Relaxed structures from a DFT study of a free-standing 1.17 nm thick (11-20) film of WC (P-6m2); 8 atomic layers

They can include metastable forms, forms that only their symmetry keeps from distorting, and reference structures, such as a clean host or a free molecule. Many lattices were held, and may come from another functional.

A film (8 C and 8 W atoms), relaxed in PBEsol:
16
Lattice="2.8405 0 0 0 5.0513 0 0 0 25.2" pbc="T T F"
W 0 2.623 7.635
C 1.42 4.079 7.691
W 0 0.007 8.971
C 1.42 1.675 8.979
W 0 2.533 10.435
C 1.42 4.219 10.434
W 0 0.012 11.873
C 1.42 1.69 11.881
W 0 2.538 13.327
C 1.42 4.216 13.319
W 0 0.007 14.765
C 1.42 1.693 14.766
W 0 2.532 16.229
C 1.42 4.201 16.221
C 1.42 1.554 17.509
W 0 0.097 17.565

A film (8 C and 8 W atoms, net moment 0.5 μB), relaxed in r2SCAN:
16
Lattice="2.8405 0 0 0 5.0513 0 0 0 25.2" pbc="T T F"
W 0 2.625 7.596
C 1.42 4.085 7.652
W 0 0.005 8.946
C 1.42 1.674 8.946
W 0 2.531 10.42
C 1.42 4.217 10.419
W 0 0.01 11.867
C 1.42 1.691 11.877
W 0 2.536 13.333
C 1.42 4.216 13.323
W 0 0.005 14.78
C 1.42 1.691 14.781
W 0 2.53 16.254
C 1.42 4.2 16.254
C 1.42 1.559 17.548
W 0 0.099 17.604
